Relaxed point defects in Ag4TeSO4 (P213)

Each is one defect in a periodic cell, named by the atoms that it adds and removes. Nearby atoms may have rearranged, and its site needn't be the most stable one. Unless it was free, the lattice is the bulk crystal's, which may come from another functional.

Ag in place of one S atom (Ag33O32S7Te8, charge -2, atomic moments summing to 0.7 μB), loosely relaxed in r2SCAN:
80
Lattice="8.7415 8.7415 0 8.7415 0 -8.7415 0 8.7415 -8.7415" pbc="T T T"
Ag 13.094 13.229 -16.992
O 12.083 11.062 -15.957
O 15.161 15.745 -15.667
Ag 8.975 9.422 -14.855
O 12.663 13.527 -14.768
Ag 11.931 11.767 -14.086
Ag 14.777 13.427 -13.986
Ag 7.868 6.981 -13.56
O 6.819 9.221 -13.061
Ag 12.442 15.012 -13.083
Ag 9.258 13.148 -13.016
O 11.789 10.051 -12.914
O 8.654 10.745 -12.79
Ag 10.288 8.207 -12.41
O 11.369 12.481 -12.284
S 7.63 9.957 -12.048
Te 6.182 6.145 -11.539
O 15.497 10.744 -11.364
O 8.337 8.949 -11.208
O 6.787 10.815 -11.227
Ag 13.285 12.813 -11.175
Te 11.416 10.706 -10.98
O 10.623 6.273 -10.756
O 9.073 4.408 -10.707
O 10.673 15.102 -10.7
Ag 4.225 7.85 -10.604
O 8.963 13.359 -10.64
Ag 12.321 8.073 -10.332
S 9.822 5.391 -9.886
S 9.79 14.317 -9.84
Ag 6.913 4.081 -9.636
Ag 6.828 12.862 -9.6
Ag 13.771 10.529 -9.489
O 8.843 6.206 -9.116
O 8.858 15.2 -9.095
Ag 8.773 0.232 -8.879
O 10.714 4.68 -8.949
Ag 8.796 8.634 -8.895
O 10.587 13.508 -8.868
Ag 5.044 10.524 -8.828
O 15.029 8.64 -8.708
Ag 9.509 11.335 -8.662
O 4.647 6.714 -8.463
O 13.326 6.934 -8.509
O 6.361 8.409 -8.497
Ag 4.325 4.331 -8.446
Ag 11.358 9.266 -7.946
Ag 9.959 2.75 -7.71
S 14.254 7.813 -7.741
Ag 2.614 8.916 -7.726
S 5.597 7.491 -7.606
Te 7.247 2.762 -7.246
Te 7.047 11.573 -7.148
Ag 8.379 13.944 -7.052
Ag 8.581 5.156 -6.881
O 6.503 6.585 -6.893
O 13.447 8.718 -6.875
O 4.808 8.299 -6.65
Ag 8.952 9.629 -6.329
O 11.276 11.122 -6.321
O 3.955 4.355 -6.18
Te 1.591 6.945 -6.095
Te 10.291 7.176 -5.996
S 3.287 3.258 -5.426
Ag 6.41 4.342 -5.049
O 4.355 2.522 -4.701
Ag 7.882 6.827 -4.597
Ag 4.442 0.213 -4.419
O 2.373 3.866 -4.424
O 6.9 9.061 -4.37
Ag 8.698 13.045 -4.384
Ag 4.647 8.413 -4.224
Ag 3.382 6.014 -4.058
O 8.663 10.665 -4.125
Ag 10.575 8.359 -3.55
S 7.659 9.868 -3.37
Te 5.834 5.931 -2.841
O 8.373 8.926 -2.472
Ag 4.394 3.554 -2.308
Te 2.732 1.389 -1.599

Ag in place of one O atom (Ag33O31S8Te8, charge +1), loosely relaxed in r2SCAN:
80
Lattice="8.7415 8.7415 0 8.7415 0 -8.7415 0 8.7415 -8.7415" pbc="T T T"
Ag 13.135 13.243 -17.338
O 15.067 15.562 -15.486
Ag 8.848 9.483 -14.879
O 12.788 13.188 -14.935
S 11.971 12.129 -14.214
Ag 14.959 13.318 -13.905
O 12.94 11.15 -13.62
Ag 7.939 6.921 -13.332
O 6.873 9.112 -13.052
Ag 8.908 13.067 -13.091
O 11.308 12.836 -13.029
Ag 12.375 14.995 -12.944
O 8.657 10.698 -12.723
Ag 10.524 8.432 -12.227
S 7.646 9.866 -12.007
Te 6.025 5.966 -11.518
Ag 13.305 12.304 -11.345
O 8.375 8.866 -11.172
O 6.75 10.681 -11.19
O 15.632 10.76 -11.093
O 10.698 6.227 -10.69
O 9.118 13.158 -10.722
O 10.653 15.06 -10.66
Ag 4.181 7.826 -10.563
Ag 12.885 7.892 -10.55
O 9.207 4.304 -10.533
Te 11.549 10.286 -10.319
S 9.838 14.145 -9.869
S 9.904 5.414 -9.775
Ag 6.973 12.846 -9.585
Ag 6.864 4.26 -9.533
Ag 9.119 2.23 -9.343
O 8.831 6.231 -9.122
Ag 13.99 10.558 -9.073
O 8.787 14.884 -9.093
Ag 5.24 10.593 -8.915
O 10.664 13.394 -8.883
Ag 8.647 8.626 -8.811
O 10.75 4.792 -8.718
Ag 12.979 13.17 -8.677
Ag 8.626 17.114 -8.698
O 6.266 8.42 -8.588
O 15.047 8.477 -8.521
Ag 9.566 11.262 -8.528
O 4.476 6.815 -8.404
O 13.272 6.851 -8.389
Ag 11.289 8.992 -7.883
Ag 2.436 9.166 -7.856
S 5.42 7.659 -7.624
S 14.213 7.668 -7.576
Te 7.201 2.834 -7.177
Te 7.172 11.533 -7.13
Ag 10.051 3.161 -6.956
Ag 8.292 5.424 -6.911
Ag 8.547 13.918 -6.858
O 4.629 8.64 -6.826
O 13.412 8.611 -6.756
O 6.254 6.838 -6.738
O 4.058 4.261 -6.321
O 11.186 11.172 -6.326
Ag 8.969 9.594 -6.188
Te 1.605 7.176 -5.97
Te 10.28 7.189 -5.929
S 3.281 3.289 -5.493
Ag 6.166 4.59 -5.133
O 4.268 2.492 -4.708
O 2.454 4.073 -4.531
Ag 7.899 6.954 -4.503
Ag 4.394 8.829 -4.453
Ag 4.48 0.158 -4.397
Ag 0.093 4.289 -4.204
Ag 3.564 6.172 -4.131
O 6.791 9.108 -4.145
O 8.641 10.656 -4.026
Ag 10.581 8.444 -3.498
S 7.667 9.866 -3.224
Te 5.962 5.966 -2.73
Ag 4.618 3.558 -2.526
O 8.444 8.895 -2.389
Te 2.917 1.515 -1.603

Ag in place of one O atom (Ag33O31S8Te8, charge +3), loosely relaxed in r2SCAN:
80
Lattice="8.7415 8.7415 0 8.7415 0 -8.7415 0 8.7415 -8.7415" pbc="T T T"
O 15.099 15.504 -15.56
O 11.163 11.137 -15.043
O 12.75 12.984 -14.954
Ag 9.038 9.693 -14.914
S 11.975 11.978 -14.17
Ag 14.918 13.337 -13.961
O 12.931 11.18 -13.355
Ag 7.843 6.912 -13.318
O 11.099 12.749 -13.21
O 6.952 9.206 -13.069
Ag 12.307 14.974 -13.019
O 8.727 10.766 -12.578
Ag 10.603 8.454 -12.117
S 7.659 9.865 -11.949
Te 5.928 5.94 -11.557
O 8.375 8.844 -11.151
Ag 13.314 12.265 -11.24
O 15.5 10.641 -11.11
O 6.778 10.684 -11.125
Ag 9.432 12.283 -11.087
O 10.822 6.236 -10.791
O 9.111 4.495 -10.741
Ag 4.1 7.813 -10.596
Ag 13.009 7.849 -10.606
O 10.786 15.103 -10.603
Te 11.587 10.251 -10.167
S 9.906 5.473 -9.94
S 10.013 14.176 -9.769
Ag 7.003 4.075 -9.709
Ag 6.876 13.007 -9.468
O 8.951 6.398 -9.262
O 8.775 14.831 -9.216
Ag 5.261 10.62 -8.968
O 10.641 4.699 -8.903
Ag 14.045 10.553 -8.943
Ag 8.677 8.717 -8.783
Ag 8.636 17.241 -8.756
Ag 9.55 2.503 -8.64
Ag 12.934 4.441 -8.603
Ag 4.433 4.465 -8.597
O 15.057 8.438 -8.581
O 6.307 8.486 -8.585
O 10.799 13.631 -8.623
O 13.292 6.798 -8.455
O 4.538 6.851 -8.404
Ag 9.684 11.332 -8.327
Ag 2.486 8.834 -7.928
Ag 11.278 8.906 -7.737
S 14.233 7.61 -7.636
S 5.454 7.729 -7.63
Ag 8.064 5.486 -7.347
Te 7.222 2.818 -7.186
Te 7.189 11.573 -7.134
O 4.621 8.706 -6.864
Ag 8.584 13.995 -6.898
O 13.433 8.545 -6.797
O 6.277 6.943 -6.702
O 4.062 4.207 -6.293
O 11.159 11.146 -6.305
Ag 8.881 9.537 -6.116
Te 10.206 7.1 -5.928
Te 1.523 7.237 -5.858
S 3.258 3.26 -5.462
Ag 6.161 4.569 -5.252
Ag 8.885 4.289 -5.055
O 4.206 2.443 -4.651
O 2.431 4.075 -4.529
Ag 7.872 6.863 -4.521
Ag 4.455 8.818 -4.505
Ag 4.536 0.105 -4.44
Ag 8.805 12.991 -4.322
Ag 3.562 6.176 -4.225
O 6.807 8.993 -4.158
O 8.559 10.644 -4.012
Ag 10.586 8.567 -3.593
S 7.625 9.804 -3.205
Te 5.963 5.846 -2.814
Ag 4.522 3.502 -2.505
O 8.442 8.871 -2.382
Te 2.829 1.505 -1.523

Ag in place of one O atom (Ag33O31S8Te8, charge +2, atomic moments summing to 0.8 μB), loosely relaxed in r2SCAN:
80
Lattice="8.7415 8.7415 0 8.7415 0 -8.7415 0 8.7415 -8.7415" pbc="T T T"
O 15.098 15.491 -15.559
O 11.16 11.136 -15.048
O 12.747 12.981 -14.966
Ag 9.019 9.645 -14.927
S 11.98 11.974 -14.181
Ag 14.93 13.341 -13.956
O 12.939 11.173 -13.376
Ag 7.874 6.904 -13.325
O 11.108 12.737 -13.211
O 6.936 9.193 -13.077
Ag 12.293 14.958 -12.976
O 8.709 10.748 -12.573
Ag 10.593 8.475 -12.164
S 7.644 9.846 -11.953
Te 5.92 5.945 -11.555
Ag 13.331 12.256 -11.256
O 8.36 8.818 -11.161
O 6.758 10.654 -11.124
O 15.509 10.66 -11.108
Ag 9.42 12.27 -11.093
O 10.797 6.246 -10.784
O 9.094 4.501 -10.728
Ag 12.956 7.829 -10.589
Ag 4.121 7.856 -10.575
O 10.774 15.131 -10.591
Te 11.581 10.255 -10.177
S 9.888 5.481 -9.929
S 9.988 14.179 -9.793
Ag 6.98 4.089 -9.684
Ag 6.874 13.017 -9.453
O 8.93 6.404 -9.252
O 8.753 14.842 -9.227
Ag 5.245 10.618 -8.961
O 10.627 4.714 -8.892
Ag 14.033 10.563 -8.924
Ag 8.687 8.736 -8.793
Ag 8.645 17.247 -8.777
Ag 9.554 2.504 -8.619
Ag 12.93 4.438 -8.614
Ag 4.396 4.479 -8.624
O 15.052 8.423 -8.582
O 6.32 8.48 -8.582
O 10.77 13.63 -8.634
O 13.282 6.791 -8.44
O 4.544 6.858 -8.391
Ag 9.692 11.344 -8.311
Ag 2.503 8.882 -7.938
Ag 11.287 8.905 -7.753
S 14.235 7.602 -7.632
S 5.466 7.733 -7.621
Ag 8.069 5.482 -7.33
Te 7.224 2.816 -7.169
Te 7.188 11.565 -7.135
O 4.647 8.715 -6.853
Ag 8.586 13.981 -6.899
O 13.442 8.539 -6.788
O 6.288 6.941 -6.696
O 4.07 4.201 -6.3
O 11.178 11.133 -6.316
Ag 8.901 9.535 -6.116
Te 10.229 7.096 -5.926
Te 1.56 7.218 -5.888
S 3.275 3.246 -5.471
Ag 6.16 4.571 -5.223
Ag 8.891 4.283 -5.051
O 4.231 2.429 -4.673
O 2.445 4.046 -4.53
Ag 7.883 6.877 -4.54
Ag 4.453 8.805 -4.486
Ag 4.52 0.088 -4.436
Ag 0.081 4.255 -4.317
Ag 3.572 6.159 -4.202
O 6.798 9.021 -4.163
O 8.565 10.653 -4.011
Ag 10.577 8.556 -3.579
S 7.623 9.819 -3.209
Te 5.986 5.883 -2.8
Ag 4.582 3.515 -2.521
O 8.432 8.877 -2.391
Te 2.824 1.545 -1.556

Te in place of one Ag atom (Ag31O32S8Te9, charge +1), loosely relaxed in r2SCAN:
80
Lattice="8.7415 8.7415 0 8.7415 0 -8.7415 0 8.7415 -8.7415" pbc="T T T"
O 15.053 15.513 -15.669
Te 8.634 9.419 -15.29
O 11.333 11.197 -15.185
O 12.843 13.091 -15.024
S 12.083 12.048 -14.268
Ag 14.969 13.415 -14.005
O 13.06 11.246 -13.477
Ag 7.932 6.952 -13.389
O 11.19 12.76 -13.309
Ag 4.568 8.747 -13.182
Ag 13.133 8.863 -13.173
O 6.925 9.163 -13.081
Ag 8.836 13.068 -13.017
Ag 12.216 14.941 -12.939
O 8.547 10.836 -12.429
Ag 10.528 8.461 -12.189
S 7.601 9.851 -11.92
Te 5.909 6.037 -11.636
Ag 13.219 12.37 -11.306
O 8.349 8.796 -11.175
O 6.571 10.448 -11.066
O 15.55 10.675 -11.134
O 8.996 4.507 -10.713
O 10.656 6.293 -10.689
O 10.763 15.006 -10.711
O 9.138 13.2 -10.629
Ag 4.091 7.873 -10.53
Ag 12.935 7.954 -10.548
Te 11.516 10.33 -10.353
S 9.79 5.449 -9.871
Ag 6.851 4.199 -9.773
S 9.916 14.196 -9.837
Ag 6.975 12.857 -9.547
O 8.835 6.267 -9.072
Ag 13.966 10.557 -9.063
O 8.949 15.054 -9.091
O 10.607 4.626 -8.921
Ag 5.233 10.573 -8.883
O 14.857 8.346 -8.775
Ag 8.661 8.644 -8.819
O 10.721 13.448 -8.83
Ag 13.032 4.467 -8.664
Ag 4.323 4.412 -8.581
Ag 9.563 11.296 -8.569
O 6.286 8.393 -8.548
O 4.491 6.781 -8.425
Ag 9.644 2.634 -8.325
O 13.074 6.801 -8.341
Ag 11.304 9.04 -7.901
S 14.136 7.613 -7.692
Ag 2.478 8.888 -7.705
S 5.45 7.593 -7.617
Te 7.095 3.025 -7.286
Te 7.185 11.541 -7.134
Ag 8.52 13.982 -6.991
Ag 8.495 5.384 -6.856
O 6.276 6.736 -6.768
O 4.642 8.54 -6.791
O 13.48 8.624 -6.816
O 4.092 4.147 -6.211
Ag 8.978 9.625 -6.21
O 11.168 11.119 -6.247
Te 10.314 7.257 -5.93
Te 1.684 6.985 -5.836
S 3.28 3.199 -5.393
Ag 6.163 4.691 -5.128
O 4.224 2.365 -4.59
Ag 7.923 6.954 -4.516
O 2.47 4.005 -4.43
Ag 0.11 4.29 -4.363
O 6.765 9.127 -4.279
O 8.589 10.692 -4.051
Ag 3.576 6.128 -3.933
Ag 10.641 8.615 -3.525
S 7.609 9.862 -3.303
Te 6.017 5.948 -2.677
Ag 4.672 3.476 -2.514
O 8.398 8.83 -2.549
Te 2.792 1.538 -1.399
Ag 8.604 8.672 -0.327

Te in place of one Ag atom (Ag31O32S8Te9, charge +3), loosely relaxed in r2SCAN:
80
Lattice="8.7415 8.7415 0 8.7415 0 -8.7415 0 8.7415 -8.7415" pbc="T T T"
Te 8.897 8.867 -17.332
O 15.101 15.537 -15.553
O 11.086 11.078 -15.155
O 12.709 12.9 -15.126
Ag 8.813 9.712 -14.778
S 11.934 11.929 -14.301
Ag 14.844 13.257 -14.004
O 12.9 11.107 -13.522
Ag 7.718 6.903 -13.416
O 11.107 12.706 -13.336
O 6.748 9.074 -12.954
Ag 8.805 13.075 -12.992
Ag 12.225 14.848 -12.992
O 8.52 10.695 -12.773
Ag 10.569 8.561 -12.217
S 7.571 9.837 -11.973
Te 5.888 5.9 -11.611
Ag 13.23 12.257 -11.363
O 8.38 8.883 -11.182
O 15.533 10.718 -11.158
O 6.736 10.684 -11.124
O 10.65 6.375 -10.757
O 9.04 4.543 -10.744
O 10.695 15.058 -10.694
Ag 4.072 7.727 -10.575
O 9.1 13.221 -10.622
Ag 12.92 7.93 -10.539
Te 11.525 10.324 -10.289
S 9.811 5.52 -9.921
S 9.876 14.213 -9.83
Ag 6.897 4.116 -9.749
Ag 6.954 12.917 -9.542
O 8.856 6.306 -9.106
Ag 13.987 10.504 -9.065
O 8.882 15.054 -9.068
O 10.672 4.718 -8.979
Ag 5.285 10.569 -8.974
Ag 8.679 8.669 -8.809
O 10.693 13.482 -8.827
Ag 9.674 2.724 -8.658
Ag 13.054 4.475 -8.7
Ag 13.028 13.102 -8.672
O 6.304 8.365 -8.624
O 15.072 8.428 -8.613
Ag 9.576 11.305 -8.508
O 4.548 6.724 -8.428
O 13.262 6.847 -8.403
Ag 11.312 8.998 -7.883
Ag 2.735 8.808 -7.792
S 5.526 7.55 -7.663
S 14.239 7.65 -7.625
Te 7.233 2.875 -7.29
Te 7.17 11.504 -7.139
Ag 8.469 13.944 -6.98
Ag 8.548 5.265 -6.914
O 6.384 6.72 -6.821
O 4.723 8.49 -6.8
O 13.495 8.634 -6.798
O 4.21 4.039 -6.279
O 11.147 11.163 -6.321
Ag 9.001 9.606 -6.172
Te 10.321 7.177 -5.963
Te 1.457 7.261 -5.871
S 3.24 3.253 -5.462
Ag 6.183 4.675 -5.198
O 2.409 4.214 -4.679
Ag 7.918 6.958 -4.577
O 4.006 2.408 -4.498
Ag 13.132 8.76 -4.455
Ag 4.484 8.79 -4.432
Ag 8.76 13.028 -4.358
O 6.855 9.097 -4.226
Ag 3.525 6.163 -4.028
O 8.664 10.681 -3.979
Ag 10.507 8.451 -3.508
S 7.653 9.878 -3.244
Te 5.996 6.001 -2.739
Ag 4.696 3.545 -2.592
O 8.402 8.89 -2.386
Te 2.843 1.463 -1.474

Te in place of one Ag atom (Ag31O32S8Te9, charge -1), loosely relaxed in r2SCAN:
80
Lattice="8.7415 8.7415 0 8.7415 0 -8.7415 0 8.7415 -8.7415" pbc="T T T"
Ag 13.042 13.151 -17.353
O 15.055 15.479 -15.624
Te 9.028 9.144 -15.304
O 11.335 11.457 -15.261
O 12.878 13.284 -14.92
S 12.084 12.195 -14.265
Ag 15.015 13.288 -13.82
O 13.042 11.312 -13.529
O 11.195 12.837 -13.254
Ag 7.86 6.87 -13.152
Ag 13.099 8.923 -13.15
Ag 4.553 8.865 -13.128
Ag 8.812 12.996 -13.095
O 6.866 9.105 -12.875
Ag 12.227 15.028 -12.917
O 8.613 10.747 -12.504
Ag 10.521 8.391 -12.197
S 7.654 9.851 -11.858
Te 5.84 5.994 -11.461
Ag 13.303 12.284 -11.277
O 8.421 8.825 -11.074
O 15.544 10.681 -11.148
O 6.75 10.592 -10.965
O 9.104 4.469 -10.667
O 10.71 6.302 -10.659
O 9.129 13.158 -10.703
O 10.699 15.021 -10.701
Ag 4.013 7.941 -10.514
Ag 12.972 7.944 -10.544
Te 11.541 10.294 -10.363
S 9.879 14.141 -9.87
S 9.853 5.455 -9.834
Ag 6.907 4.202 -9.581
Ag 6.963 12.849 -9.554
O 8.846 6.279 -9.102
O 8.884 14.935 -9.094
Ag 5.172 10.519 -8.997
Ag 13.95 10.57 -8.978
O 10.708 13.37 -8.902
O 10.655 4.702 -8.836
Ag 8.605 8.628 -8.753
O 14.891 8.373 -8.685
Ag 4.326 4.446 -8.616
Ag 9.464 2.585 -8.54
O 6.207 8.382 -8.475
Ag 9.522 11.278 -8.549
O 4.38 6.813 -8.366
O 13.141 6.761 -8.393
Ag 2.62 9.331 -8
Ag 11.301 9.031 -7.908
S 14.154 7.581 -7.661
S 5.329 7.616 -7.55
Te 7.058 2.908 -7.163
Te 7.075 11.468 -7.163
Ag 8.323 13.915 -6.978
Ag 8.443 5.259 -6.941
O 13.417 8.528 -6.776
O 6.135 6.764 -6.676
O 4.523 8.58 -6.746
O 3.92 4.311 -6.288
O 11.187 11.119 -6.298
Ag 8.948 9.618 -6.198
Te 10.27 7.199 -6.007
Te 1.565 6.679 -5.701
S 3.323 3.219 -5.481
Ag 6.139 4.646 -5.164
O 4.434 2.433 -4.885
Ag 7.89 6.937 -4.636
O 2.56 3.843 -4.364
Ag 0.237 4.334 -4.333
O 6.752 9.166 -4.316
O 8.58 10.721 -4.065
Ag 3.636 6.142 -3.947
Ag 10.614 8.644 -3.664
S 7.601 9.877 -3.324
Te 6.078 5.99 -2.717
Ag 4.727 3.585 -2.596
O 8.385 8.834 -2.59
Te 2.857 1.708 -1.768
Ag 8.712 8.593 -0.371

Te in place of one Ag atom (Ag31O32S8Te9, charge -3), relaxed in r2SCAN:
80
Lattice="8.7415 8.7415 0 8.7415 0 -8.7415 0 8.7415 -8.7415" pbc="T T T"
Te 8.787 8.865 -17.386
O 14.967 15.407 -15.573
O 11.195 11.182 -15.051
O 12.836 12.97 -15.038
Ag 9.026 9.56 -14.827
S 12.032 12.028 -14.208
Ag 15.011 13.311 -13.975
Ag 7.818 7.042 -13.524
O 12.973 11.203 -13.402
O 11.199 12.834 -13.272
Ag 8.767 13.009 -13.116
O 6.775 9.15 -12.928
Ag 12.287 14.997 -12.948
O 8.675 10.63 -12.787
Ag 10.559 8.475 -12.147
S 7.664 9.88 -11.989
Te 5.956 5.944 -11.605
O 15.419 10.666 -11.272
O 6.899 10.804 -11.156
Ag 13.307 12.309 -11.237
O 8.376 8.884 -11.146
O 9.394 12.901 -10.845
O 10.682 14.964 -10.787
O 9.159 4.544 -10.706
O 10.764 6.364 -10.569
Ag 4.038 7.762 -10.473
Ag 12.965 7.937 -10.536
Te 11.573 10.296 -10.3
S 9.958 13.974 -9.984
S 9.856 5.506 -9.813
Ag 7.002 4.09 -9.689
Ag 6.941 12.989 -9.541
O 8.826 14.59 -9.254
O 8.824 6.324 -9.119
Ag 14.111 10.494 -9.012
Ag 5.379 10.567 -9.033
O 10.867 13.349 -8.981
O 10.607 4.731 -8.788
Ag 8.708 8.67 -8.797
Ag 12.981 4.334 -8.723
O 14.572 8.218 -8.66
O 6.343 8.383 -8.613
Ag 9.57 2.664 -8.451
Ag 4.516 4.348 -8.478
Ag 9.616 11.291 -8.54
O 4.58 6.762 -8.351
O 12.9 6.607 -8.111
Ag 2.608 8.949 -7.916
Ag 11.319 9.006 -7.86
S 5.502 7.667 -7.617
S 13.962 7.469 -7.536
Te 7.21 11.562 -7.203
Te 6.927 3.097 -7.092
Ag 8.597 14.034 -6.973
Ag 8.453 5.345 -6.909
O 4.686 8.672 -6.883
O 6.339 6.916 -6.686
O 13.332 8.449 -6.608
O 3.711 4.379 -6.264
O 11.116 11.099 -6.336
Ag 8.974 9.62 -6.19
Te 10.277 7.203 -5.939
Te 1.697 6.967 -5.675
S 3.217 3.217 -5.492
Ag 6.049 4.778 -5.139
O 4.391 2.462 -4.988
O 6.619 9.376 -4.592
Ag 7.93 6.948 -4.527
Ag 4.351 8.772 -4.492
O 2.451 3.719 -4.328
Ag 0.237 4.538 -4.344
Ag 4.376 0.244 -4.204
O 8.474 10.863 -4.152
Ag 3.578 6.051 -3.925
S 7.482 9.947 -3.525
Ag 10.497 8.529 -3.422
O 8.216 8.817 -2.91
Ag 4.768 3.579 -2.676
Te 6.046 6.052 -2.696
Te 3.09 1.629 -1.745

Te in place of one Ag atom (Ag31O32S8Te9, charge +2, atomic moments summing to 0.7 μB), loosely relaxed in r2SCAN:
80
Lattice="8.7415 8.7415 0 8.7415 0 -8.7415 0 8.7415 -8.7415" pbc="T T T"
O 15.096 15.54 -15.561
O 11.103 11.117 -15.132
O 12.716 12.945 -15.094
Ag 8.927 9.687 -14.736
S 11.949 11.965 -14.273
Ag 14.885 13.298 -14.003
O 12.917 11.138 -13.506
Ag 7.816 6.922 -13.406
O 11.121 12.732 -13.302
O 6.789 9.089 -12.962
Ag 8.799 13.095 -12.989
Ag 12.24 14.865 -12.963
O 8.566 10.707 -12.741
Ag 10.58 8.546 -12.185
S 7.598 9.85 -11.968
Te 5.916 5.911 -11.616
Ag 13.291 12.26 -11.36
O 8.386 8.888 -11.163
O 15.533 10.661 -11.184
O 6.753 10.693 -11.127
O 9.071 4.528 -10.715
O 10.646 6.39 -10.734
O 10.711 15.043 -10.705
Ag 4.102 7.766 -10.576
Ag 12.93 7.948 -10.551
O 9.117 13.208 -10.632
Te 11.523 10.347 -10.297
S 9.818 5.526 -9.897
S 9.879 14.214 -9.836
Ag 6.919 4.116 -9.715
Ag 6.963 12.928 -9.546
O 8.834 6.306 -9.103
Ag 13.97 10.525 -9.084
O 8.887 15.052 -9.087
Ag 5.286 10.564 -8.977
O 10.684 4.765 -8.934
Ag 8.657 8.669 -8.805
O 10.695 13.483 -8.827
Ag 13.057 4.444 -8.685
O 15.003 8.405 -8.651
Ag 13.027 13.115 -8.677
Te 8.701 0.224 -8.574
O 6.284 8.365 -8.62
Ag 9.719 2.755 -8.537
O 4.52 6.726 -8.454
Ag 9.582 11.311 -8.514
O 13.224 6.816 -8.384
Ag 11.291 8.984 -7.889
Ag 2.589 8.806 -7.834
S 5.47 7.566 -7.67
S 14.202 7.627 -7.623
Te 7.179 2.814 -7.26
Te 7.168 11.534 -7.157
Ag 8.523 13.964 -6.966
Ag 8.497 5.255 -6.924
O 4.645 8.52 -6.857
O 6.307 6.742 -6.798
O 13.472 8.615 -6.794
O 4.171 4.081 -6.281
O 11.186 11.12 -6.307
Ag 8.986 9.606 -6.19
Te 10.292 7.173 -5.949
Te 1.586 7.155 -5.797
S 3.277 3.215 -5.452
Ag 6.163 4.648 -5.185
O 4.139 2.382 -4.561
O 2.45 4.097 -4.585
Ag 7.879 6.955 -4.595
Ag 4.439 8.79 -4.473
Ag 13.165 8.758 -4.445
O 6.784 9.139 -4.354
Ag 0.06 4.291 -4.345
O 8.616 10.689 -4.053
Ag 3.551 6.143 -4.03
Ag 10.54 8.458 -3.508
S 7.617 9.846 -3.338
Te 5.996 5.981 -2.736
Ag 4.684 3.522 -2.571
O 8.361 8.799 -2.574
Te 2.852 1.478 -1.48

Te in place of one Ag atom (Ag31O32S8Te9, charge -2, atomic moments summing to 0.7 μB), loosely relaxed in r2SCAN:
80
Lattice="8.7415 8.7415 0 8.7415 0 -8.7415 0 8.7415 -8.7415" pbc="T T T"
Te 8.747 8.811 -17.382
O 14.982 15.439 -15.59
O 11.139 11.142 -15.089
O 12.823 12.891 -15.079
Ag 8.95 9.606 -14.821
S 11.986 11.985 -14.247
Ag 14.936 13.379 -13.991
Ag 7.873 6.957 -13.366
O 12.896 11.156 -13.408
O 11.166 12.83 -13.336
Ag 8.769 12.992 -13.088
O 6.807 9.097 -12.914
Ag 12.24 14.956 -12.888
O 8.688 10.598 -12.736
Ag 10.613 8.505 -12.087
S 7.673 9.834 -11.954
Te 5.915 5.932 -11.55
Ag 13.387 12.228 -11.297
O 15.471 10.655 -11.239
O 8.398 8.84 -11.12
O 6.884 10.743 -11.131
O 9.381 12.916 -10.823
O 10.657 14.997 -10.758
O 9.09 4.537 -10.698
O 10.715 6.345 -10.601
Ag 12.977 7.938 -10.553
Ag 4.095 7.857 -10.524
Te 11.633 10.325 -10.223
S 9.908 14.014 -9.971
S 9.813 5.503 -9.825
Ag 6.958 4.13 -9.598
Ag 6.924 13.005 -9.533
O 8.749 14.645 -9.289
O 8.799 6.321 -9.104
Ag 5.399 10.589 -8.99
Ag 14.108 10.525 -8.907
O 10.779 13.416 -8.916
O 10.575 4.722 -8.81
Ag 8.704 8.667 -8.772
Ag 12.955 4.353 -8.745
O 14.573 8.186 -8.727
Ag 9.607 2.608 -8.63
Ag 4.378 4.383 -8.634
O 6.346 8.387 -8.613
Ag 9.601 11.295 -8.549
O 4.556 6.785 -8.407
O 12.886 6.614 -8.101
Ag 2.606 8.898 -7.937
Ag 11.302 9.008 -7.834
S 13.97 7.474 -7.57
S 5.496 7.649 -7.642
Te 7.246 11.625 -7.171
Te 7.13 2.989 -7.059
Ag 8.579 14.087 -6.955
Ag 8.484 5.366 -6.881
O 4.69 8.648 -6.886
O 6.311 6.853 -6.729
O 13.37 8.499 -6.664
O 11.176 11.188 -6.372
O 3.902 4.38 -6.305
Ag 8.977 9.654 -6.188
Te 10.29 7.253 -5.882
Te 1.668 7.129 -5.723
S 3.282 3.279 -5.516
Ag 6.112 4.717 -5.165
O 4.38 2.474 -4.916
O 6.664 9.354 -4.56
Ag 7.93 6.938 -4.525
Ag 4.385 8.76 -4.501
O 2.484 3.883 -4.417
Ag 0.156 4.409 -4.359
Ag 4.399 0.173 -4.318
O 8.552 10.798 -4.089
Ag 3.557 6.1 -3.977
S 7.52 9.906 -3.478
Ag 10.535 8.595 -3.426
O 8.223 8.762 -2.846
Ag 4.781 3.569 -2.67
Te 6.023 6.03 -2.742
Te 3.054 1.687 -1.668
